Relaxed structures from a DFT study of O at the coincidence interface of Ru(0001) with Ta-terminated WC-type TaN(0001)

They can include metastable forms and reference structures, such as a clean host or a free molecule. Learned potentials proposed many of the starting structures, and made any amorphous part.

A periodic cell (N39ORu96Ta52), relaxed in r2SCAN with the first 42 atoms held:
188
Lattice="10.8172 0 0 -5.4086 9.368 0 -5.4086 3.1227 23.8692" pbc="T T T"
Ru -0.046 1.542 0.071
Ru 8.016 1.461 0.108
Ru 2.66 1.69 0.108
Ru -1.348 3.868 0.1
Ru 1.404 4 0.096
Ru -2.651 6.147 0.096
Ru -0.004 6.244 0.089
Ru 5.537 6.213 0.108
Ru 2.725 6.268 0.1
Ru -4.056 8.632 0.071
Ru -1.39 8.596 0.1
Ru 1.235 8.585 0.096
Ru 4.089 8.559 0.071
Ru 5.303 1.584 0.248
Ru 6.787 3.802 0.248
Ru 4.124 3.978 0.248
N 0.848 2.87 20.222
N -6.237 6.509 20.219
N -3.352 7.193 20.222
N 2.492 8.669 20.222
N -5.413 9.367 20.196
N -2.526 10.082 20.219
N -7.475 11.509 20.219
N 3.747 3.616 20.254
N -4.156 4.309 20.254
N -1.231 5.017 20.259
N 1.672 5.795 20.259
N -0.453 7.92 20.259
N 0.396 10.807 20.254
Ta 5.404 3.121 21.706
Ta -2.441 3.787 21.707
Ta 0.52 4.522 21.709
Ta 3.342 5.363 21.707
Ta -4.619 5.99 21.709
Ta -1.757 6.651 21.709
Ta 1.225 7.559 21.709
Ta -6.657 8.221 21.673
Ta -3.798 8.862 21.673
Ta -0.914 9.583 21.707
Ta -8.734 10.367 21.709
Ta -5.783 11.017 21.673
Ta -2.886 11.743 21.709
Ru -1.385 2.301 2.246
Ru -0.008 4.674 2.217
Ru -1.362 7.024 2.218
Ru 1.351 7.022 2.218
Ru 4.094 7.018 2.248
Ru -5.417 9.363 2.236
Ru -2.731 9.404 2.246
Ru 1.314 2.347 2.258
Ru 6.748 2.294 2.318
Ru 4.014 2.365 2.318
Ru -2.697 4.66 2.267
Ru 2.708 4.7 2.267
Ru 5.444 4.698 2.32
Ru -4.041 7.043 2.256
Ru 2.705 9.332 2.258
Ru -0.029 9.361 2.268
Ru -0.009 6.236 4.34
Ru 5.39 1.549 4.399
Ru 8.107 1.532 4.375
Ru -0.02 1.55 4.363
Ru 2.674 1.563 4.376
Ru -1.361 3.886 4.36
Ru 1.336 3.901 4.355
Ru 4.049 3.91 4.403
Ru 6.762 3.887 4.399
Ru -2.706 6.239 4.354
Ru 2.703 6.242 4.361
Ru 5.416 6.252 4.377
Ru -4.063 8.588 4.365
Ru -1.369 8.581 4.353
Ru 1.342 8.568 4.356
Ru 4.054 8.57 4.367
Ru -1.377 2.32 6.526
Ru 1.319 2.334 6.524
Ru 4.04 2.328 6.523
Ru 6.759 2.328 6.529
Ru -2.719 4.683 6.519
Ru -0.027 4.665 6.503
Ru 2.682 4.664 6.518
Ru 5.402 4.682 6.531
Ru -4.059 7.029 6.529
Ru -1.363 7.031 6.497
Ru 1.356 7 6.5
Ru 4.059 7.008 6.528
Ru 2.703 9.341 6.532
Ru -5.422 9.357 6.526
Ru -2.717 9.37 6.514
Ru 0.002 9.35 6.51
Ru -0.041 1.535 8.642
Ru 5.428 1.533 8.635
Ru 2.643 1.562 8.638
Ru -1.416 3.878 8.621
Ru 1.3 3.877 8.629
Ru 4.041 3.902 8.641
Ru -0.018 6.229 8.573
Ru 2.728 6.195 8.624
Ru 5.422 6.245 8.649
Ru -2.708 6.269 8.621
Ru 1.374 8.54 8.607
Ru -4.068 8.602 8.641
Ru -1.347 8.611 8.607
Ru 8.093 1.506 8.657
Ru 6.742 3.899 8.653
Ru 4.067 8.552 8.654
Ru 4.076 2.298 10.633
Ru -0.14 4.706 10.667
Ru 1.357 6.863 10.675
Ru -1.273 7.097 10.682
Ru 0.09 9.326 10.741
Ru -2.706 9.397 10.743
Ru -1.449 2.317 10.798
Ru 6.738 2.332 10.792
Ru 1.218 2.371 10.819
Ru 2.662 4.588 10.778
Ru 5.374 4.631 10.811
Ru -2.779 4.745 10.771
Ru 4.089 6.928 10.842
Ru -3.993 7.063 10.794
Ru 2.697 9.234 10.826
Ru -5.421 9.355 10.845
O 4.192 1.954 12.665
Ta -0.936 9.377 13.049
Ta 2.337 2.425 13.096
Ta 5.573 3.286 13.081
Ta -2.391 3.79 13.077
Ta 0.507 4.584 13.084
Ta 3.341 5.351 13.093
Ta -4.636 6.066 13.082
Ta -1.774 6.606 13.085
Ta 1.261 7.56 13.075
Ta -6.665 8.235 13.096
Ta -3.797 8.866 13.09
Ta 2.073 10.386 13.081
Ta -5.814 11.005 13.091
N 1.672 5.811 14.541
N -0.441 7.906 14.539
N -2.055 2.152 14.574
N 0.84 2.879 14.569
N 3.749 3.688 14.57
N -4.135 4.334 14.556
N -1.219 5.027 14.555
N 4.576 6.533 14.573
N -3.356 7.193 14.565
N 2.5 8.676 14.567
N -5.42 9.374 14.583
N -2.546 10.053 14.575
N 0.463 10.806 14.574
Ta -0.84 9.615 15.944
Ta 2.506 2.413 15.956
Ta 5.409 3.125 15.952
Ta -2.483 3.842 15.966
Ta 0.423 4.575 15.963
Ta 3.333 5.305 15.965
Ta -4.573 6.008 15.966
Ta -1.666 6.717 15.961
Ta 1.241 7.455 15.958
Ta -6.661 8.179 15.969
Ta -3.751 8.887 15.964
Ta 2.076 10.334 15.964
Ta -5.823 11.055 15.97
N 0.839 2.894 17.396
N 3.747 3.612 17.395
N -4.156 4.322 17.399
N -1.241 5.044 17.4
N 1.662 5.776 17.4
N -6.238 6.49 17.399
N -3.325 7.2 17.396
N -0.424 7.927 17.395
N 2.483 8.652 17.399
N -5.41 9.373 17.394
N -2.496 10.095 17.389
N 0.406 10.812 17.393
N -7.491 11.534 17.399
Ta 5.407 3.124 18.832
Ta -2.492 3.837 18.833
Ta 0.423 4.57 18.837
Ta 3.328 5.295 18.833
Ta -4.575 6 18.83
Ta -1.667 6.718 18.836
Ta 1.237 7.453 18.835
Ta -6.663 8.171 18.818
Ta -3.748 8.885 18.817
Ta -0.844 9.606 18.826
Ta -8.747 10.33 18.829
Ta -5.822 11.052 18.818
Ta -2.911 11.777 18.826

A periodic cell (N39ORu96Ta52), relaxed in r2SCAN with the first 42 atoms held:
188
Lattice="10.8172 0 0 -5.4086 9.368 0 -5.4086 3.1227 23.8692" pbc="T T T"
Ru -0.046 1.542 0.071
Ru 8.016 1.461 0.108
Ru 2.66 1.69 0.108
Ru -1.348 3.868 0.1
Ru 1.404 4 0.096
Ru -2.651 6.147 0.096
Ru -0.004 6.244 0.089
Ru 5.537 6.213 0.108
Ru 2.725 6.268 0.1
Ru -4.056 8.632 0.071
Ru -1.39 8.596 0.1
Ru 1.235 8.585 0.096
Ru 4.089 8.559 0.071
Ru 5.303 1.584 0.248
Ru 6.787 3.802 0.248
Ru 4.124 3.978 0.248
N 0.848 2.87 20.222
N -6.237 6.509 20.219
N -3.352 7.193 20.222
N 2.492 8.669 20.222
N -5.413 9.367 20.196
N -2.526 10.082 20.219
N -7.475 11.509 20.219
N 3.747 3.616 20.254
N -4.156 4.309 20.254
N -1.231 5.017 20.259
N 1.672 5.795 20.259
N -0.453 7.92 20.259
N 0.396 10.807 20.254
Ta 5.404 3.121 21.706
Ta -2.441 3.787 21.707
Ta 0.52 4.522 21.709
Ta 3.342 5.363 21.707
Ta -4.619 5.99 21.709
Ta -1.757 6.651 21.709
Ta 1.225 7.559 21.709
Ta -6.657 8.221 21.673
Ta -3.798 8.862 21.673
Ta -0.914 9.583 21.707
Ta -8.734 10.367 21.709
Ta -5.783 11.017 21.673
Ta -2.886 11.743 21.709
Ru -1.374 2.3 2.247
Ru 0.002 4.673 2.219
Ru -1.353 7.024 2.22
Ru 1.362 7.022 2.217
Ru 4.106 7.016 2.248
Ru -5.405 9.36 2.236
Ru -2.719 9.401 2.248
Ru 1.324 2.343 2.255
Ru 6.759 2.291 2.316
Ru 4.026 2.363 2.319
Ru -2.688 4.658 2.268
Ru 2.719 4.699 2.268
Ru 5.455 4.695 2.319
Ru -4.029 7.041 2.257
Ru 2.717 9.331 2.258
Ru -0.019 9.361 2.266
Ru 0.011 6.236 4.338
Ru 0.001 1.547 4.365
Ru 5.41 1.544 4.404
Ru 8.123 1.53 4.379
Ru 2.697 1.556 4.373
Ru -1.344 3.881 4.357
Ru 1.357 3.896 4.355
Ru 4.074 3.903 4.401
Ru 6.78 3.882 4.404
Ru -2.685 6.238 4.359
Ru 2.726 6.241 4.357
Ru 5.439 6.248 4.376
Ru -4.041 8.586 4.365
Ru -1.349 8.58 4.363
Ru 1.359 8.568 4.357
Ru 4.075 8.57 4.367
Ru -1.349 2.312 6.526
Ru 1.356 2.318 6.513
Ru 4.069 2.32 6.535
Ru 6.785 2.324 6.54
Ru -2.693 4.683 6.519
Ru 0 4.662 6.484
Ru 2.722 4.66 6.51
Ru 5.431 4.675 6.538
Ru -4.027 7.024 6.535
Ru -1.329 7.026 6.505
Ru 1.385 7 6.486
Ru 4.095 7.005 6.526
Ru -5.392 9.349 6.524
Ru 0.03 9.348 6.524
Ru 2.73 9.337 6.531
Ru -2.687 9.363 6.532
Ru -0.011 1.528 8.644
Ru 5.439 1.54 8.649
Ru -1.373 3.874 8.596
Ru 1.328 3.858 8.582
Ru 4.102 3.862 8.647
Ru 0.039 6.22 8.567
Ru 2.766 6.216 8.601
Ru -2.661 6.269 8.624
Ru 1.406 8.528 8.614
Ru -1.315 8.601 8.634
Ru 4.097 8.551 8.646
Ru 8.125 1.504 8.664
Ru 2.715 1.552 8.654
Ru 6.777 3.895 8.666
Ru 5.473 6.237 8.665
Ru -4.028 8.596 8.658
Ru 2.701 4.588 10.623
Ru -0.076 4.662 10.625
Ru 1.271 2.328 10.715
Ru 1.42 6.865 10.684
Ru -1.198 7.065 10.703
Ru -1.416 2.328 10.791
Ru 4.132 2.307 10.838
Ru 6.756 2.343 10.815
Ru 5.427 4.607 10.829
Ru -2.722 4.749 10.774
Ru 4.134 6.941 10.806
Ru -3.927 7.079 10.809
Ru 2.731 9.222 10.833
Ru -5.399 9.345 10.841
Ru -2.646 9.411 10.839
Ru 0.12 9.357 10.757
O 2.191 4.137 12.622
Ta 2.507 2.2 13.064
Ta 5.352 3.123 13.11
Ta -2.494 3.791 13.079
Ta 0.32 4.662 13.091
Ta 3.404 5.602 13.053
Ta -4.617 6.012 13.073
Ta -1.803 6.703 13.095
Ta 1.19 7.569 13.092
Ta -6.685 8.309 13.087
Ta -3.826 8.843 13.104
Ta -0.888 9.558 13.076
Ta 2.071 10.386 13.07
Ta -5.785 11.056 13.088
N -4.177 4.322 14.54
N -1.275 5.042 14.548
N 0.388 10.81 14.534
N -2.082 2.162 14.565
N 0.816 2.87 14.564
N 3.783 3.577 14.578
N 1.643 5.862 14.558
N 4.564 6.532 14.569
N -3.38 7.203 14.586
N -0.475 7.926 14.556
N 2.477 8.701 14.568
N -5.429 9.382 14.583
N -2.536 10.069 14.572
Ta 3.314 5.294 15.944
Ta 2.486 2.416 15.95
Ta 5.396 3.124 15.965
Ta -2.511 3.845 15.962
Ta 0.41 4.579 15.951
Ta -4.594 6.007 15.964
Ta -1.689 6.726 15.969
Ta 1.225 7.466 15.963
Ta -6.677 8.188 15.967
Ta -3.767 8.887 15.973
Ta -0.859 9.608 15.962
Ta 2.06 10.34 15.96
Ta -5.835 11.064 15.962
N 0.828 2.901 17.39
N 3.733 3.615 17.393
N -4.169 4.325 17.401
N -1.255 5.045 17.398
N 1.653 5.776 17.392
N -6.254 6.49 17.392
N -3.341 7.2 17.4
N -0.437 7.928 17.402
N 2.475 8.657 17.396
N -5.422 9.377 17.392
N -2.508 10.095 17.395
N 0.396 10.81 17.4
N -7.503 11.536 17.395
Ta 5.4 3.124 18.836
Ta -2.497 3.838 18.832
Ta 0.416 4.571 18.833
Ta 3.322 5.296 18.826
Ta -4.583 6 18.83
Ta -1.673 6.717 18.839
Ta 1.232 7.453 18.837
Ta -6.669 8.172 18.817
Ta -3.755 8.886 18.819
Ta -0.85 9.607 18.832
Ta -8.752 10.331 18.829
Ta -5.828 11.054 18.816
Ta -2.917 11.778 18.825

A periodic cell (N39ORu96Ta52), relaxed in r2SCAN with the first 42 atoms held:
188
Lattice="10.8172 0 0 -5.4086 9.368 0 -5.4086 3.1227 23.8692" pbc="T T T"
Ru -0.046 1.542 0.071
Ru 8.016 1.461 0.108
Ru 2.66 1.69 0.108
Ru -1.348 3.868 0.1
Ru 1.404 4 0.096
Ru -2.651 6.147 0.096
Ru -0.004 6.244 0.089
Ru 5.537 6.213 0.108
Ru 2.725 6.268 0.1
Ru -4.056 8.632 0.071
Ru -1.39 8.596 0.1
Ru 1.235 8.585 0.096
Ru 4.089 8.559 0.071
Ru 5.303 1.584 0.248
Ru 6.787 3.802 0.248
Ru 4.124 3.978 0.248
N 0.848 2.87 20.222
N -6.237 6.509 20.219
N -3.352 7.193 20.222
N 2.492 8.669 20.222
N -5.413 9.367 20.196
N -2.526 10.082 20.219
N -7.475 11.509 20.219
N 3.747 3.616 20.254
N -4.156 4.309 20.254
N -1.231 5.017 20.259
N 1.672 5.795 20.259
N -0.453 7.92 20.259
N 0.396 10.807 20.254
Ta 5.404 3.121 21.706
Ta -2.441 3.787 21.707
Ta 0.52 4.522 21.709
Ta 3.342 5.363 21.707
Ta -4.619 5.99 21.709
Ta -1.757 6.651 21.709
Ta 1.225 7.559 21.709
Ta -6.657 8.221 21.673
Ta -3.798 8.862 21.673
Ta -0.914 9.583 21.707
Ta -8.734 10.367 21.709
Ta -5.783 11.017 21.673
Ta -2.886 11.743 21.709
Ru -1.386 2.32 2.249
Ru -0.011 4.691 2.221
Ru -1.367 7.043 2.219
Ru 1.347 7.039 2.216
Ru 4.093 7.035 2.25
Ru -5.417 9.38 2.239
Ru -2.733 9.422 2.248
Ru 6.746 2.311 2.319
Ru 1.312 2.364 2.258
Ru 4.012 2.383 2.319
Ru -2.701 4.678 2.269
Ru 2.706 4.716 2.27
Ru 5.441 4.717 2.318
Ru -4.044 7.062 2.261
Ru -0.032 9.378 2.269
Ru 2.703 9.35 2.255
Ru -0.017 6.271 4.338
Ru -0.023 1.584 4.368
Ru 2.671 1.596 4.376
Ru 5.384 1.585 4.403
Ru 8.102 1.569 4.378
Ru -1.368 3.919 4.364
Ru 1.329 3.932 4.359
Ru 4.047 3.939 4.404
Ru 6.757 3.921 4.407
Ru -2.71 6.272 4.361
Ru 2.699 6.275 4.356
Ru 5.415 6.282 4.382
Ru -4.066 8.622 4.371
Ru -1.376 8.617 4.359
Ru 1.336 8.606 4.357
Ru 4.051 8.605 4.364
Ru -1.38 2.376 6.532
Ru 1.316 2.38 6.533
Ru 4.029 2.379 6.54
Ru 6.748 2.38 6.544
Ru -2.725 4.736 6.528
Ru -0.039 4.721 6.501
Ru 2.673 4.706 6.511
Ru 5.39 4.731 6.532
Ru -4.067 7.079 6.537
Ru -1.374 7.087 6.503
Ru 1.344 7.056 6.483
Ru 4.058 7.062 6.521
Ru -5.423 9.405 6.53
Ru -2.726 9.427 6.532
Ru -0.013 9.412 6.517
Ru 2.703 9.399 6.518
Ru -1.412 3.948 8.635
Ru 1.274 3.943 8.614
Ru -2.716 6.34 8.634
Ru -0.031 6.304 8.572
Ru 2.71 6.253 8.572
Ru 1.363 8.63 8.58
Ru -1.365 8.688 8.621
Ru -0.045 1.601 8.656
Ru 2.657 1.641 8.667
Ru 5.39 1.627 8.66
Ru 8.091 1.587 8.652
Ru 4.028 3.948 8.651
Ru 6.732 3.965 8.654
Ru 5.413 6.308 8.684
Ru 4.069 8.614 8.651
Ru -4.067 8.665 8.661
Ru 1.33 7.015 10.567
Ru 2.595 4.676 10.714
Ru -0.139 4.814 10.705
Ru -1.268 7.191 10.701
Ru 0.078 9.444 10.749
Ru 2.685 9.355 10.742
Ru -1.456 2.396 10.822
Ru 1.209 2.447 10.823
Ru 6.721 2.459 10.814
Ru 5.386 4.709 10.797
Ru -2.784 4.813 10.774
Ru 4.045 7.02 10.8
Ru -3.981 7.145 10.842
Ru -2.691 9.511 10.804
Ru 4.069 2.438 10.854
Ru -5.419 9.428 10.854
O 2.923 6.956 12.61
Ta 1.045 7.548 13.025
Ta 2.518 2.31 13.081
Ta 5.48 3.054 13.111
Ta -2.426 3.773 13.074
Ta 0.543 4.473 13.091
Ta 3.42 5.086 13.079
Ta -4.616 5.956 13.084
Ta -1.767 6.595 13.086
Ta -6.564 8.344 13.078
Ta -3.756 8.837 13.1
Ta -0.928 9.573 13.074
Ta 2.104 10.337 13.077
Ta -5.769 11.048 13.096
N -4.139 4.277 14.541
N -1.223 4.99 14.542
N 1.651 5.712 14.547
N -0.467 7.888 14.539
N 0.4 10.774 14.547
N -2.054 2.132 14.567
N 0.862 2.837 14.582
N 3.761 3.552 14.568
N 4.626 6.454 14.577
N -3.345 7.167 14.566
N 2.48 8.678 14.559
N -5.392 9.355 14.582
N -2.518 10.047 14.584
Ta 1.244 7.422 15.932
Ta -6.661 8.141 15.948
Ta 2.502 2.375 15.972
Ta 5.414 3.092 15.969
Ta -2.486 3.811 15.96
Ta 0.427 4.541 15.961
Ta 3.335 5.267 15.951
Ta -4.571 5.974 15.962
Ta -1.667 6.692 15.959
Ta -3.745 8.859 15.97
Ta -0.843 9.579 15.962
Ta 2.077 10.303 15.957
Ta -5.816 11.028 15.97
N 0.841 2.872 17.4
N 3.749 3.591 17.401
N -4.155 4.299 17.4
N -1.242 5.024 17.4
N 1.668 5.758 17.389
N -6.241 6.468 17.388
N -3.326 7.179 17.397
N -0.42 7.904 17.393
N 2.486 8.627 17.383
N -5.411 9.349 17.39
N -2.496 10.07 17.399
N 0.41 10.787 17.399
N -7.49 11.511 17.395
Ta 5.407 3.112 18.837
Ta -2.491 3.826 18.832
Ta 0.423 4.559 18.836
Ta 3.329 5.284 18.828
Ta -4.575 5.989 18.829
Ta -1.665 6.706 18.835
Ta 1.239 7.441 18.827
Ta -6.663 8.16 18.81
Ta -3.748 8.872 18.818
Ta -0.843 9.594 18.832
Ta -8.746 10.318 18.827
Ta -5.823 11.04 18.817
Ta -2.911 11.766 18.832

A periodic cell (N39ORu96Ta52), relaxed in r2SCAN with the first 42 atoms held:
188
Lattice="10.8172 0 0 -5.4086 9.368 0 -5.4086 3.1227 23.8692" pbc="T T T"
Ru -0.046 1.542 0.071
Ru 8.016 1.461 0.108
Ru 2.66 1.69 0.108
Ru -1.348 3.868 0.1
Ru 1.404 4 0.096
Ru -2.651 6.147 0.096
Ru -0.004 6.244 0.089
Ru 5.537 6.213 0.108
Ru 2.725 6.268 0.1
Ru -4.056 8.632 0.071
Ru -1.39 8.596 0.1
Ru 1.235 8.585 0.096
Ru 4.089 8.559 0.071
Ru 5.303 1.584 0.248
Ru 6.787 3.802 0.248
Ru 4.124 3.978 0.248
N 0.848 2.87 20.222
N -6.237 6.509 20.219
N -3.352 7.193 20.222
N 2.492 8.669 20.222
N -5.413 9.367 20.196
N -2.526 10.082 20.219
N -7.475 11.509 20.219
N 3.747 3.616 20.254
N -4.156 4.309 20.254
N -1.231 5.017 20.259
N 1.672 5.795 20.259
N -0.453 7.92 20.259
N 0.396 10.807 20.254
Ta 5.404 3.121 21.706
Ta -2.441 3.787 21.707
Ta 0.52 4.522 21.709
Ta 3.342 5.363 21.707
Ta -4.619 5.99 21.709
Ta -1.757 6.651 21.709
Ta 1.225 7.559 21.709
Ta -6.657 8.221 21.673
Ta -3.798 8.862 21.673
Ta -0.914 9.583 21.707
Ta -8.734 10.367 21.709
Ta -5.783 11.017 21.673
Ta -2.886 11.743 21.709
Ru -1.382 2.304 2.249
Ru -0.005 4.676 2.218
Ru -1.362 7.029 2.218
Ru 1.355 7.027 2.218
Ru 4.098 7.022 2.248
Ru -5.413 9.367 2.236
Ru -2.728 9.408 2.248
Ru 1.318 2.349 2.261
Ru 6.751 2.297 2.318
Ru 4.017 2.368 2.318
Ru -2.696 4.663 2.268
Ru 2.711 4.703 2.268
Ru 5.446 4.701 2.319
Ru -4.039 7.047 2.262
Ru 2.709 9.337 2.262
Ru -0.027 9.365 2.268
Ru -0.004 6.243 4.337
Ru 8.111 1.54 4.384
Ru -0.014 1.557 4.369
Ru 2.683 1.568 4.383
Ru 5.394 1.557 4.404
Ru -1.358 3.889 4.359
Ru 1.343 3.904 4.356
Ru 4.057 3.912 4.405
Ru 6.764 3.893 4.406
Ru -2.703 6.247 4.356
Ru 2.712 6.248 4.359
Ru 5.42 6.256 4.384
Ru -4.057 8.596 4.368
Ru -1.365 8.593 4.358
Ru 1.348 8.579 4.356
Ru 4.06 8.578 4.369
Ru -1.368 2.329 6.529
Ru 1.332 2.336 6.537
Ru 4.048 2.338 6.543
Ru 6.763 2.338 6.544
Ru -2.712 4.693 6.516
Ru -0.017 4.667 6.486
Ru 2.695 4.674 6.517
Ru 5.405 4.689 6.543
Ru -4.055 7.042 6.537
Ru -1.362 7.045 6.486
Ru 1.369 7.021 6.486
Ru 4.069 7.021 6.53
Ru -5.412 9.367 6.527
Ru -2.711 9.383 6.529
Ru 0.008 9.368 6.517
Ru 2.714 9.354 6.537
Ru -0.003 6.244 8.513
Ru -1.399 3.89 8.616
Ru 1.321 3.883 8.613
Ru 2.733 6.212 8.617
Ru -2.709 6.278 8.612
Ru -1.343 8.629 8.617
Ru 1.378 8.57 8.612
Ru -0.031 1.549 8.662
Ru 8.11 1.531 8.671
Ru 2.676 1.574 8.671
Ru 5.413 1.554 8.658
Ru 4.044 3.897 8.657
Ru 6.758 3.912 8.657
Ru 5.431 6.258 8.671
Ru -4.055 8.616 8.661
Ru 4.078 8.568 8.661
Ru -0.067 4.693 10.598
Ru 1.373 6.965 10.598
Ru -1.315 7.074 10.597
Ru -1.438 2.361 10.828
Ru 4.089 2.364 10.804
Ru 6.719 2.361 10.805
Ru 2.65 4.618 10.783
Ru 5.406 4.64 10.803
Ru -2.737 4.76 10.782
Ru 4.078 6.942 10.828
Ru -5.411 9.367 10.832
Ru -2.648 9.428 10.828
Ru 0.08 9.352 10.784
Ru 1.236 2.389 10.856
Ru -3.961 7.098 10.854
Ru 2.716 9.245 10.854
O -0.004 6.243 12.46
Ta 2.562 2.347 13.079
Ta 5.405 3.122 13.1
Ta -2.462 3.805 13.093
Ta 0.546 4.363 13.053
Ta 3.337 5.334 13.093
Ta -4.662 5.97 13.079
Ta -1.907 6.707 13.052
Ta 1.349 7.66 13.053
Ta -6.633 8.213 13.097
Ta -3.805 8.887 13.097
Ta -0.887 9.592 13.093
Ta 2.088 10.414 13.079
Ta -5.802 10.998 13.097
N 3.75 3.603 14.548
N -4.168 4.314 14.548
N -1.268 5.012 14.535
N 1.695 5.765 14.535
N -0.438 7.955 14.534
N 0.406 10.815 14.548
N -2.063 2.145 14.573
N 0.851 2.851 14.568
N 4.576 6.51 14.573
N -3.37 7.2 14.567
N 2.507 8.681 14.568
N -5.413 9.367 14.596
N -2.525 10.076 14.573
Ta 0.417 4.567 15.94
Ta -1.667 6.717 15.94
Ta 1.237 7.447 15.94
Ta 2.497 2.4 15.965
Ta 5.404 3.121 15.964
Ta -2.496 3.839 15.96
Ta 3.325 5.289 15.96
Ta -4.584 6 15.965
Ta -6.662 8.171 15.97
Ta -3.753 8.882 15.97
Ta -0.841 9.604 15.96
Ta 2.075 10.332 15.965
Ta -5.824 11.046 15.97
N 0.835 2.89 17.393
N 3.742 3.607 17.4
N -4.161 4.318 17.4
N -1.245 5.043 17.388
N 1.656 5.77 17.388
N -6.245 6.484 17.397
N -3.328 7.194 17.393
N -0.424 7.919 17.387
N 2.481 8.648 17.393
N -5.413 9.367 17.394
N -2.5 10.087 17.396
N 0.406 10.807 17.4
N -7.493 11.529 17.396
Ta 5.404 3.121 18.837
Ta -2.493 3.836 18.831
Ta 0.42 4.567 18.829
Ta 3.326 5.293 18.831
Ta -4.577 5.998 18.829
Ta -1.668 6.715 18.829
Ta 1.236 7.45 18.829
Ta -6.665 8.168 18.818
Ta -3.749 8.881 18.818
Ta -0.845 9.603 18.831
Ta -8.748 10.327 18.829
Ta -5.824 11.05 18.818
Ta -2.913 11.775 18.829
